Relaxed structures from a DFT study of these cases:
- methoxo(methyl)bis(methylcyclopentadienyl)hafnium adsorbed on a full inhibitor layer of trimethoxy(propyl)silane (bound by Si(nPr)(OMe)3 → SiC6H15O3* + ½ H2; 1.9 per nm²) on bare Ru(0001)
- the reaction Hf(MeCp)2Me(OMe) → C14H19HfO* + H* (by C-H scission; Hf(MeCp)2Me(OMe) = methoxo(methyl)bis(methylcyclopentadienyl)hafnium) at a full inhibitor layer of trimethoxy(propyl)silane (bound by Si(nPr)(OMe)3 → SiC6H15O3* + ½ H2; 1.9 per nm²) on bare Ru(0001)
- the reaction [C6H15O3Si]* + Hf(MeCp)2Me(OMe) → Me* + [C6H15O3Si]Hf(MeCp)2(OMe)* (Hf(MeCp)2Me(OMe) = methoxo(methyl)bis(methylcyclopentadienyl)hafnium) at a full inhibitor layer of trimethoxy(propyl)silane (bound by Si(nPr)(OMe)3 → SiC6H15O3* + ½ H2; 1.9 per nm²) on bare Ru(0001)
- the reaction Hf(MeCp)2Me(OMe) → Hf(MeCp)2(OMe)* + Me* (Hf(MeCp)2Me(OMe) = methoxo(methyl)bis(methylcyclopentadienyl)hafnium) at a full inhibitor layer of trimethoxy(propyl)silane (bound by Si(nPr)(OMe)3 → SiC6H15O3* + ½ H2; 1.9 per nm²) on bare Ru(0001)
- methoxo(methyl)bis(methylcyclopentadienyl)hafnium adsorbed on a full inhibitor layer of trimethoxy(propyl)silane (bound by Si(nPr)(OMe)3 → SiC6H15O3* + ½ H2; 1.9 per nm²), less one molecule per cell, on bare Ru(0001)
- the reaction Hf(MeCp)2Me(OMe) → C14H19HfO* + H* (by C-H scission; Hf(MeCp)2Me(OMe) = methoxo(methyl)bis(methylcyclopentadienyl)hafnium) at a full inhibitor layer of trimethoxy(propyl)silane (bound by Si(nPr)(OMe)3 → SiC6H15O3* + ½ H2; 1.9 per nm²), less one molecule per cell, on bare Ru(0001)

They can include metastable forms and reference structures, such as a clean host or a free molecule. Learned potentials proposed many of the starting structures, and made any amorphous part.

A slab (C32H65HfO10Ru100Si3, net moment 0.9 μB), relaxed in r2SCAN+rVV10 with the first 50 atoms held:
211
Lattice="13.485 0 0 -6.7425 11.6784 0 0 0 30" pbc="T T F"
Ru 0 1.557 6
Ru 2.697 1.557 6
Ru 5.394 1.557 6
Ru 8.091 1.557 6
Ru 10.788 1.557 6
Ru -1.349 3.893 6
Ru 1.348 3.893 6
Ru 4.045 3.893 6
Ru 6.742 3.893 6
Ru 9.439 3.893 6
Ru -2.697 6.229 6
Ru 0 6.229 6
Ru 2.697 6.229 6
Ru 5.394 6.229 6
Ru 8.091 6.229 6
Ru -4.046 8.564 6
Ru -1.349 8.564 6
Ru 1.348 8.564 6
Ru 4.045 8.564 6
Ru 6.742 8.564 6
Ru -5.394 10.9 6
Ru -2.697 10.9 6
Ru 0 10.9 6
Ru 2.697 10.9 6
Ru 5.394 10.9 6
Ru 1.348 0.779 8.126
Ru 4.045 0.779 8.126
Ru 6.742 0.779 8.126
Ru 9.439 0.779 8.126
Ru 12.136 0.779 8.126
Ru 0 3.114 8.126
Ru 2.697 3.114 8.126
Ru 5.394 3.114 8.126
Ru 8.091 3.114 8.126
Ru 10.788 3.114 8.126
Ru -1.349 5.45 8.126
Ru 1.348 5.45 8.126
Ru 4.045 5.45 8.126
Ru 6.742 5.45 8.126
Ru 9.439 5.45 8.126
Ru -2.697 7.786 8.126
Ru 0 7.786 8.126
Ru 2.697 7.786 8.126
Ru 5.394 7.786 8.126
Ru 8.091 7.786 8.126
Ru -4.046 10.121 8.126
Ru -1.349 10.121 8.126
Ru 1.348 10.121 8.126
Ru 4.045 10.121 8.126
Ru 6.742 10.121 8.126
Ru 0 1.553 10.249
Ru 2.69 1.557 10.244
Ru 5.4 1.553 10.243
Ru 4.043 3.892 10.244
Ru -2.692 6.227 10.244
Ru 5.392 6.227 10.242
Ru 8.09 6.242 10.248
Ru -1.35 8.571 10.245
Ru -2.694 10.899 10.249
Ru 5.393 10.904 10.25
Ru 8.09 1.554 10.251
Ru 10.792 1.554 10.251
Ru -1.343 3.894 10.253
Ru 1.347 3.897 10.261
Ru 6.738 3.892 10.255
Ru 9.444 3.897 10.258
Ru -0.001 6.22 10.26
Ru 2.698 6.231 10.252
Ru -4.054 8.567 10.262
Ru 1.348 8.56 10.263
Ru 4.043 8.564 10.254
Ru 6.75 8.565 10.255
Ru -5.391 10.895 10.268
Ru 0.005 10.905 10.251
Ru 2.693 10.898 10.268
Ru 1.356 0.793 12.282
Ru 4.016 0.797 12.271
Ru 6.719 0.798 12.341
Ru 9.468 0.783 12.338
Ru 12.134 0.782 12.269
Ru 0.003 3.086 12.338
Ru 2.725 3.09 12.276
Ru 5.362 3.122 12.298
Ru 8.096 3.134 12.305
Ru 10.786 3.113 12.3
Ru 4.06 5.443 12.283
Ru 6.721 5.428 12.29
Ru 9.434 5.439 12.307
Ru 1.395 5.458 12.339
Ru -2.694 7.791 12.278
Ru -0.01 7.798 12.283
Ru 2.731 7.788 12.282
Ru 5.35 7.785 12.288
Ru -4.017 10.131 12.345
Ru -1.348 10.109 12.27
Ru 1.352 10.085 12.349
Ru 4.056 10.112 12.278
Ru 6.706 10.14 12.342
Ru -1.357 5.474 12.371
Ru 8.079 7.751 12.364
H 9.461 3.903 13.401
C 6.44 0.721 14.493
H 5.185 2.508 14.506
H 6.609 5.819 14.463
H 5.767 7.371 14.501
C 7.932 7.542 14.544
H -0.498 7.689 14.451
O 9.422 0.734 14.614
O -0.042 3.141 14.619
O 1.449 5.453 14.614
C -1.372 5.697 14.553
H -2.253 7.678 14.569
O 1.312 10.122 14.629
O 6.721 10.16 14.629
H -1.023 11.575 14.593
O -4.084 10.04 14.65
H 3.35 0.299 14.789
H 0.416 1.156 14.828
H 7.642 3.187 14.768
H 4.797 10.822 14.797
H 11.283 1.528 14.9
H -2.304 5.228 14.893
H 3.321 6.222 14.908
C 6.637 6.831 14.935
H 8.805 6.958 14.871
C -1.343 7.169 14.957
H 3.03 9.033 15.045
Si 7.998 0.039 15.12
Si 0.045 4.731 15.136
H 1.5 8.147 15.136
Si 8.017 9.252 15.136
C 5.902 1.98 15.176
H 3.201 4.471 15.174
C 0.66 2.101 15.323
H 1.741 2.258 15.261
C 2.695 5.429 15.329
C 10.314 1.53 15.405
C 1.987 9.095 15.368
C 5.555 10.361 15.437
C -3.502 11.094 15.429
H 9.955 2.561 15.453
C 6.976 2.955 15.612
H 5.178 9.409 15.816
H -2.516 10.769 15.77
H 5.289 1.702 16.049
H 6.558 3.901 15.958
H 8.933 4.425 16.312
H 5.799 11.018 16.274
H -4.133 11.334 16.287
H 10.395 1.108 16.408
H 0.34 2.076 16.367
H 7.575 2.549 16.428
H 2.507 5.599 16.391
C 6.346 6.624 16.424
C -1.222 7.497 16.447
H 1.925 9.307 16.438
H 5.403 6.084 16.557
H -1.258 8.58 16.605
O 8.2 0.048 16.76
O 0.339 4.616 16.754
O 7.923 9.505 16.77
H 7.133 6.035 16.903
H -0.279 7.125 16.857
H 6.269 7.581 16.948
H -2.034 7.037 17.015
H 9.59 5.967 17.086
H -1.412 3.556 17.218
C 9.345 4.919 17.179
H -0.481 11.101 17.245
H 4.892 3.578 17.353
H -3.638 9.019 17.416
C -0.637 4.176 17.684
C -4.69 8.892 17.697
C 0.378 11.626 17.679
H 8.586 7.82 17.781
H 6.798 0.944 17.997
H 8.954 2.119 17.994
H -1.132 5.032 18.146
C 5.056 3.653 18.434
C 9.565 4.242 18.393
H -0.143 3.592 18.464
H 0.719 11.07 18.554
C 9.344 2.851 18.685
O 6.418 3.633 18.729
H -4.846 9.357 18.672
H 4.574 4.578 18.781
H 4.544 2.809 18.914
H 5.828 6.503 19.349
C 10.051 4.829 19.611
H -3.157 5.867 19.721
C 9.729 2.604 20.014
Hf 7.685 4.115 20.127
H 8.284 7.235 20.119
C 6.316 6.206 20.266
H 9.682 1.653 20.52
C 10.169 3.822 20.589
C 7.628 6.566 20.655
H 7.243 1.421 20.805
H 4.842 4.838 21.217
C 5.801 5.331 21.244
C 7.12 2.337 21.394
H 10.514 3.952 21.603
H 6.064 2.397 21.682
C 7.92 5.94 21.897
H -3.464 6.354 22.134
C 6.791 5.166 22.244
H 7.697 2.205 22.316
C 9.134 6.162 22.739
H 6.701 4.55 23.126
H 9.338 5.305 23.382
H 8.991 7.03 23.388

A slab (C18H45O9Ru100Si3), relaxed in r2SCAN+rVV10 with the first 50 atoms held:
175
Lattice="13.485 0 0 -6.7425 11.6784 0 0 0 27.5" pbc="T T F"
Ru 0 1.557 6
Ru 2.697 1.557 6
Ru 5.394 1.557 6
Ru 8.091 1.557 6
Ru 10.788 1.557 6
Ru -1.349 3.893 6
Ru 1.348 3.893 6
Ru 4.045 3.893 6
Ru 6.742 3.893 6
Ru 9.439 3.893 6
Ru -2.697 6.229 6
Ru 0 6.229 6
Ru 2.697 6.229 6
Ru 5.394 6.229 6
Ru 8.091 6.229 6
Ru -4.046 8.564 6
Ru -1.349 8.564 6
Ru 1.348 8.564 6
Ru 4.045 8.564 6
Ru 6.742 8.564 6
Ru -5.394 10.9 6
Ru -2.697 10.9 6
Ru 0 10.9 6
Ru 2.697 10.9 6
Ru 5.394 10.9 6
Ru 1.348 0.779 8.126
Ru 4.045 0.779 8.126
Ru 6.742 0.779 8.126
Ru 9.439 0.779 8.126
Ru 12.136 0.779 8.126
Ru 0 3.114 8.126
Ru 2.697 3.114 8.126
Ru 5.394 3.114 8.126
Ru 8.091 3.114 8.126
Ru 10.788 3.114 8.126
Ru -1.349 5.45 8.126
Ru 1.348 5.45 8.126
Ru 4.045 5.45 8.126
Ru 6.742 5.45 8.126
Ru 9.439 5.45 8.126
Ru -2.697 7.786 8.126
Ru 0 7.786 8.126
Ru 2.697 7.786 8.126
Ru 5.394 7.786 8.126
Ru 8.091 7.786 8.126
Ru -4.046 10.121 8.126
Ru -1.349 10.121 8.126
Ru 1.348 10.121 8.126
Ru 4.045 10.121 8.126
Ru 6.742 10.121 8.126
Ru 2.691 1.558 10.248
Ru 5.398 1.552 10.249
Ru -2.694 6.223 10.241
Ru 5.388 6.229 10.241
Ru -1.347 8.571 10.242
Ru 4.042 8.565 10.249
Ru 5.39 10.906 10.25
Ru 0 1.553 10.252
Ru 8.089 1.555 10.252
Ru 10.789 1.557 10.257
Ru -1.345 3.893 10.252
Ru 1.346 3.897 10.265
Ru 4.043 3.894 10.252
Ru 6.742 3.892 10.256
Ru 9.44 3.895 10.254
Ru -0.002 6.225 10.254
Ru 2.696 6.228 10.259
Ru 8.092 6.241 10.255
Ru -4.055 8.567 10.27
Ru 1.347 8.561 10.256
Ru 6.748 8.562 10.253
Ru -5.392 10.896 10.27
Ru -2.696 10.9 10.252
Ru 0.001 10.904 10.251
Ru 2.69 10.901 10.265
Ru 1.354 0.792 12.285
Ru 4.015 0.796 12.282
Ru 6.715 0.799 12.348
Ru 12.135 0.777 12.272
Ru 0 3.085 12.343
Ru 2.716 3.086 12.282
Ru 5.363 3.124 12.307
Ru 8.118 3.144 12.279
Ru 10.77 3.117 12.282
Ru 6.741 5.43 12.301
Ru 9.427 5.416 12.282
Ru 1.375 5.472 12.343
Ru 4.056 5.457 12.289
Ru -2.679 7.792 12.283
Ru 0 7.804 12.272
Ru 2.727 7.787 12.285
Ru 5.345 7.784 12.278
Ru -1.35 10.11 12.273
Ru 1.339 10.091 12.34
Ru 4.051 10.111 12.276
Ru 6.702 10.131 12.339
Ru 9.466 0.801 12.351
Ru -1.371 5.464 12.357
Ru 8.073 7.752 12.363
Ru -4.021 10.132 12.351
H -2.465 7.574 14.338
H 5.47 2.81 14.406
H 6.825 5.674 14.401
C 6.508 0.896 14.508
C -1.49 5.635 14.533
C 8.02 7.497 14.54
O -0.08 3.141 14.635
O 1.279 10.15 14.616
O 6.677 10.079 14.614
H 5.643 0.259 14.732
O 9.421 0.756 14.654
O 1.356 5.476 14.672
H -0.746 7.672 14.681
O -4.13 10.028 14.662
H 4.743 10.732 14.746
H 3.286 0.29 14.815
H 0.343 1.151 14.844
H 3.141 4.421 14.819
H -2.391 5.073 14.826
H 8.972 7.017 14.808
H 5.899 7.109 14.824
H 2.879 8.854 14.833
H 7.141 2.936 14.941
C -1.647 7.092 14.94
C 6.248 2.303 15.038
C 6.866 6.618 15.009
Si 7.991 0.06 15.126
H 11.228 1.615 15.081
Si 7.99 9.206 15.148
H 9.84 2.711 15.207
Si -0.054 4.724 15.159
H 3.228 6.162 15.155
H 1.664 2.233 15.332
C 2.627 5.261 15.303
H 1.291 8.208 15.288
C 1.932 9.092 15.331
C 10.192 1.695 15.415
C 0.58 2.088 15.358
C 5.508 10.314 15.409
C -3.549 11.077 15.446
H 5.145 9.379 15.842
H -2.555 10.759 15.771
H 5.741 11.021 16.207
H -4.174 11.303 16.313
H 0.222 2.071 16.388
H 2.499 5.053 16.367
C -2.026 7.368 16.392
H 2.115 9.388 16.366
H 10.107 1.464 16.478
C 5.71 2.366 16.467
C 6.941 6.155 16.463
H -2.327 8.412 16.516
H 4.853 1.694 16.584
H 5.38 3.375 16.722
H 6.125 5.468 16.697
H 7.885 5.635 16.653
H -2.859 6.732 16.703
O 0.104 4.476 16.783
O 7.826 9.472 16.77
O 1.418 11.654 16.771
H -0.091 10.22 17.003
H 6.873 7.004 17.146
H -1.191 7.18 17.067
H 6.477 2.071 17.187
H 0.836 6.328 17.421
C 0.448 10.992 17.566
H 8.892 7.926 17.673
C 0.433 5.385 17.808
C -4.855 8.977 17.82
H -3.928 9.554 17.911
H 6.457 0.024 17.955
H -0.45 5.605 18.413
H 0.953 10.512 18.407
H 1.19 4.932 18.455
H 8.071 9.072 18.753

A slab (C32H65HfO10Ru100Si3), relaxed in r2SCAN+rVV10 with the first 50 atoms held:
211
Lattice="13.485 0 0 -6.7425 11.6784 0 0 0 30" pbc="T T F"
Ru 0 1.557 6
Ru 2.697 1.557 6
Ru 5.394 1.557 6
Ru 8.091 1.557 6
Ru 10.788 1.557 6
Ru -1.349 3.893 6
Ru 1.348 3.893 6
Ru 4.045 3.893 6
Ru 6.742 3.893 6
Ru 9.439 3.893 6
Ru -2.697 6.229 6
Ru 0 6.229 6
Ru 2.697 6.229 6
Ru 5.394 6.229 6
Ru 8.091 6.229 6
Ru -4.046 8.564 6
Ru -1.349 8.564 6
Ru 1.348 8.564 6
Ru 4.045 8.564 6
Ru 6.742 8.564 6
Ru -5.394 10.9 6
Ru -2.697 10.9 6
Ru 0 10.9 6
Ru 2.697 10.9 6
Ru 5.394 10.9 6
Ru 1.348 0.779 8.126
Ru 4.045 0.779 8.126
Ru 6.742 0.779 8.126
Ru 9.439 0.779 8.126
Ru 12.136 0.779 8.126
Ru 0 3.114 8.126
Ru 2.697 3.114 8.126
Ru 5.394 3.114 8.126
Ru 8.091 3.114 8.126
Ru 10.788 3.114 8.126
Ru -1.349 5.45 8.126
Ru 1.348 5.45 8.126
Ru 4.045 5.45 8.126
Ru 6.742 5.45 8.126
Ru 9.439 5.45 8.126
Ru -2.697 7.786 8.126
Ru 0 7.786 8.126
Ru 2.697 7.786 8.126
Ru 5.394 7.786 8.126
Ru 8.091 7.786 8.126
Ru -4.046 10.121 8.126
Ru -1.349 10.121 8.126
Ru 1.348 10.121 8.126
Ru 4.045 10.121 8.126
Ru 6.742 10.121 8.126
Ru 2.689 1.551 10.249
Ru 5.4 1.557 10.247
Ru 8.085 1.553 10.247
Ru 4.042 3.891 10.237
Ru 6.74 3.887 10.25
Ru -2.69 6.223 10.244
Ru 2.698 6.23 10.249
Ru 5.389 6.228 10.238
Ru 8.094 6.238 10.247
Ru 4.042 8.566 10.246
Ru -0.005 1.557 10.26
Ru 10.789 1.552 10.262
Ru -1.344 3.891 10.255
Ru 1.346 3.905 10.263
Ru 9.444 3.897 10.25
Ru -0.002 6.228 10.254
Ru -4.053 8.565 10.266
Ru -1.347 8.573 10.256
Ru 1.342 8.563 10.251
Ru 6.751 8.557 10.25
Ru -5.396 10.893 10.275
Ru -2.701 10.898 10.257
Ru 0.002 10.912 10.263
Ru 2.693 10.906 10.264
Ru 5.397 10.906 10.255
Ru 1.366 0.784 12.282
Ru 4.011 0.806 12.277
Ru 9.417 0.82 12.342
Ru 12.136 0.776 12.332
Ru 0.035 3.117 12.337
Ru 2.735 3.104 12.27
Ru 5.369 3.135 12.285
Ru 8.088 3.137 12.269
Ru 10.765 3.128 12.278
Ru 4.06 5.444 12.284
Ru 6.74 5.414 12.299
Ru 9.43 5.41 12.278
Ru 1.392 5.491 12.334
Ru -2.682 7.782 12.285
Ru 0.001 7.804 12.275
Ru 2.732 7.793 12.278
Ru 5.346 7.767 12.264
Ru -1.342 10.11 12.288
Ru 1.361 10.084 12.339
Ru 4.046 10.097 12.269
Ru 6.706 10.082 12.341
Ru 6.681 0.797 12.375
Ru -1.356 5.466 12.371
Ru 8.081 7.72 12.358
Ru -4.04 10.117 12.356
H 6.97 5.418 14.398
H -2.455 7.553 14.38
C 6.203 0.441 14.487
C 12.15 0.811 14.452
C -1.42 5.636 14.549
C 8.074 7.296 14.514
H -1.058 11.132 14.487
O 0.26 3.29 14.648
O 6.58 9.746 14.629
O 1.49 10.168 14.593
O 9.149 0.973 14.658
H 4.452 1.686 14.74
H 3.448 5.136 14.697
O 1.454 5.694 14.723
H 5.963 6.82 14.75
O -4.224 9.905 14.674
H 4.541 9.912 14.719
H 3.148 0.16 14.85
H 13.031 0.299 14.835
H 12.173 1.843 14.788
H 9.038 6.832 14.768
H -0.765 7.692 14.797
H 2.64 8.498 14.812
H 11.264 0.327 14.852
H 1.165 1.466 14.858
H 10.363 2.603 14.894
H 2.285 2.839 14.877
H 6.384 3.268 14.871
H -2.276 5.014 14.858
H 8.636 2.96 15.047
C 6.943 6.381 14.977
C -1.653 7.074 14.999
Si 7.858 0.026 15.099
C 1.302 2.485 15.218
Si 0.089 4.856 15.186
Si 7.963 8.985 15.153
C 5.352 1.416 15.314
C 9.417 2.232 15.288
C 2.716 5.568 15.393
C 1.949 9.098 15.415
C 5.361 9.598 15.371
C -3.741 10.972 15.493
H 5.199 8.552 15.646
C 6.009 2.715 15.741
H 3.06 6.559 15.698
H 1.103 8.471 15.71
H -2.784 10.676 15.93
H 4.993 0.91 16.223
H 5.278 3.352 16.245
H 1.24 2.516 16.307
H 2.632 4.919 16.268
H 2.461 9.489 16.299
H 5.395 10.223 16.264
H -4.456 11.214 16.284
H 9.497 2.089 16.366
H 6.841 2.553 16.434
C -2.1 7.256 16.446
C 6.995 5.981 16.451
H -2.992 6.657 16.647
H 6.206 5.269 16.701
H 7.954 5.513 16.693
H -2.342 8.303 16.651
O 8.027 0.023 16.753
O 0.216 4.627 16.82
O 7.773 9.238 16.773
H 12.475 1.647 16.927
H -0.426 10.523 17.015
H -1.327 6.944 17.149
H 6.876 6.858 17.091
H 0.883 6.519 17.414
H 10.262 0.293 17.629
H 9.608 4.109 17.626
C 0.319 11.087 17.589
C 0.64 5.529 17.817
H 8.863 7.791 17.797
C 12.291 1.197 17.892
C -4.921 8.841 17.867
H -4.014 9.453 17.944
H 6.539 0.169 18.177
C 11.135 0.445 18.248
H 8.552 1.72 18.316
H 1.534 5.138 18.314
H 0.821 10.396 18.272
H 1.802 1.102 18.431
H 1.103 2.714 18.592
C 9.484 3.73 18.63
H -0.145 5.636 18.571
H 7.977 8.98 18.778
C -0.267 1.11 18.975
C 1.1 1.706 19.014
C 8.893 2.485 18.997
H -2.442 6.011 19.099
C 4.565 11.648 19.567
Hf 11.262 2.451 19.708
C 9.761 4.454 19.828
H 9.555 6.583 19.847
C -3.143 5.825 19.914
C 12.598 0.374 20.007
H 1.476 1.761 20.036
H 3.858 11.059 20.131
C 8.89 2.404 20.41
O -0.92 3.566 20.588
H 1.032 4.178 20.783
C 9.411 3.628 20.913
H -2.619 5.972 20.859
H 13.029 0.169 20.977
H 8.507 1.586 21.002
C 0.046 4.315 21.244
H -0.196 5.385 21.214
H 9.554 3.875 21.955
H 0.12 4.015 22.295

A slab (C32H65HfO10Ru100Si3), relaxed in r2SCAN+rVV10 with the first 50 atoms held:
211
Lattice="13.485 0 0 -6.7425 11.6784 0 0 0 30" pbc="T T F"
Ru 0 1.557 6
Ru 2.697 1.557 6
Ru 5.394 1.557 6
Ru 8.091 1.557 6
Ru 10.788 1.557 6
Ru -1.349 3.893 6
Ru 1.348 3.893 6
Ru 4.045 3.893 6
Ru 6.742 3.893 6
Ru 9.439 3.893 6
Ru -2.697 6.229 6
Ru 0 6.229 6
Ru 2.697 6.229 6
Ru 5.394 6.229 6
Ru 8.091 6.229 6
Ru -4.046 8.564 6
Ru -1.349 8.564 6
Ru 1.348 8.564 6
Ru 4.045 8.564 6
Ru 6.742 8.564 6
Ru -5.394 10.9 6
Ru -2.697 10.9 6
Ru 0 10.9 6
Ru 2.697 10.9 6
Ru 5.394 10.9 6
Ru 1.348 0.779 8.126
Ru 4.045 0.779 8.126
Ru 6.742 0.779 8.126
Ru 9.439 0.779 8.126
Ru 12.136 0.779 8.126
Ru 0 3.114 8.126
Ru 2.697 3.114 8.126
Ru 5.394 3.114 8.126
Ru 8.091 3.114 8.126
Ru 10.788 3.114 8.126
Ru -1.349 5.45 8.126
Ru 1.348 5.45 8.126
Ru 4.045 5.45 8.126
Ru 6.742 5.45 8.126
Ru 9.439 5.45 8.126
Ru -2.697 7.786 8.126
Ru 0 7.786 8.126
Ru 2.697 7.786 8.126
Ru 5.394 7.786 8.126
Ru 8.091 7.786 8.126
Ru -4.046 10.121 8.126
Ru -1.349 10.121 8.126
Ru 1.348 10.121 8.126
Ru 4.045 10.121 8.126
Ru 6.742 10.121 8.126
Ru 2.692 1.558 10.242
Ru 5.403 1.556 10.248
Ru 8.088 1.559 10.248
Ru -1.348 3.894 10.25
Ru 4.043 3.893 10.239
Ru -2.688 6.226 10.246
Ru 5.394 6.229 10.247
Ru 4.039 8.56 10.247
Ru 6.742 8.568 10.235
Ru 5.396 10.901 10.227
Ru -0.003 1.558 10.257
Ru 10.784 1.562 10.261
Ru 1.345 3.898 10.261
Ru 6.743 3.89 10.251
Ru 9.444 3.897 10.259
Ru 0 6.22 10.264
Ru 2.699 6.23 10.256
Ru 8.088 6.247 10.252
Ru -4.059 8.564 10.261
Ru -1.35 8.571 10.256
Ru 1.346 8.559 10.255
Ru -5.39 10.894 10.262
Ru -2.699 10.897 10.254
Ru 0.008 10.911 10.26
Ru 2.69 10.902 10.268
Ru 1.374 0.788 12.278
Ru 4.011 0.804 12.271
Ru 9.416 0.819 12.341
Ru 12.135 0.76 12.311
Ru 0.003 3.087 12.329
Ru 2.73 3.093 12.275
Ru 5.368 3.133 12.283
Ru 8.094 3.131 12.284
Ru 10.767 3.123 12.288
Ru 6.738 5.428 12.309
Ru 9.425 5.425 12.283
Ru 1.402 5.454 12.339
Ru 4.074 5.452 12.291
Ru -2.686 7.8 12.269
Ru 0.001 7.79 12.287
Ru 2.741 7.782 12.28
Ru 5.374 7.761 12.283
Ru -4.051 10.115 12.347
Ru -1.344 10.118 12.28
Ru 1.363 10.075 12.333
Ru 4.072 10.104 12.312
Ru 6.71 10.136 12.322
Ru 6.697 0.797 12.371
Ru -1.362 5.467 12.378
Ru 8.079 7.745 12.366
C 5.332 10.943 13.992
H 12.012 0.324 14.358
H 7.162 5.358 14.38
C 8.434 7.16 14.43
H 4.402 10.449 14.371
C 6.262 0.453 14.481
H 9.434 6.675 14.477
H -0.311 7.625 14.485
H 6.177 10.469 14.521
H -1.058 11.18 14.496
O -0.023 3.109 14.615
O 1.471 5.411 14.627
C -1.342 5.708 14.555
H -2.06 7.761 14.59
O -4.152 9.934 14.636
O 1.391 10.046 14.589
O 9.28 0.767 14.666
H 4.641 1.869 14.737
H 3.198 0.2 14.792
H 0.553 1.152 14.841
H 2.193 8.177 14.783
H 6.81 3.167 14.871
H -2.291 5.29 14.918
H 3.382 6.086 14.916
H 10.82 2.065 15.034
C -1.205 7.173 14.977
H 1.853 2.327 15.109
Si 0.053 4.705 15.12
C 7.434 6.189 15.081
Si 1.153 11.617 15.083
H 9.208 2.778 15.2
H 3.169 4.354 15.22
C 5.505 1.5 15.311
C 0.79 2.126 15.279
C 2.71 5.339 15.349
H 6.484 6.686 15.29
C 9.805 1.883 15.397
Si -4.914 8.68 15.431
C 2.071 9.077 15.394
C -3.704 11.022 15.449
C 6.329 2.7 15.74
H 3.055 9.441 15.702
H -2.769 10.753 15.945
H 8.851 4.877 16.043
O 7.179 9.373 15.957
H 5.351 8.436 16.15
H 5.088 1.031 16.215
H 5.695 3.457 16.209
H -4.463 11.276 16.196
H 0.573 2.128 16.348
C 8.002 5.508 16.328
H 1.467 8.844 16.274
H 2.526 5.543 16.406
H 9.816 1.654 16.465
H 7.108 2.426 16.459
C -1.087 7.461 16.475
H -1.083 8.539 16.654
O 1.293 11.588 16.74
O 0.301 4.583 16.754
H 7.266 4.878 16.828
O -4.023 8.382 16.787
C 6.181 8.783 16.775
H -0.173 7.033 16.892
H 12.081 0.808 17.019
H 8.376 6.245 17.042
H -1.947 7.052 17.006
H -0.57 10.668 16.971
H 6.568 7.931 17.345
H -1.126 3.193 17.394
H 5.811 9.537 17.471
C -0.748 4.2 17.621
H -1.592 4.895 17.559
C 0.253 11.083 17.562
H 1.437 0.418 17.992
C 11.98 0.39 18.011
C -4.095 9.029 18.039
H 3.17 11.232 17.974
H 9.735 3.77 18.086
H -5.011 9.619 18.146
H 6.596 0.206 18.192
H -3.234 9.693 18.175
H 0.649 10.291 18.205
H 8.495 1.4 18.301
C 4.106 11.352 18.5
H -0.373 4.196 18.647
H 0.908 1.922 18.735
H -4.073 8.274 18.831
C 0.919 0.835 18.859
C 13.028 0.266 18.974
C 9.549 3.232 19.005
C 8.835 2.005 19.125
H 1.513 0.606 19.744
C 4.42 10.864 19.794
Hf 11.147 1.634 19.942
H -2.331 5.332 19.878
C 5.771 11.219 20.067
C 9.813 3.717 20.322
H 3.781 10.266 20.426
C 8.731 1.691 20.499
C 10.482 5.004 20.672
H 9.741 5.794 20.822
H 8.26 0.816 20.921
O -0.97 2.573 20.937
H 0.901 3.412 20.901
H 6.309 11.008 20.981
C 9.329 2.753 21.231
C 0.258 2.801 21.547
H -2.419 4.909 21.588
H 0.786 1.862 21.758
H 9.422 2.806 22.307
H 0.126 3.336 22.494
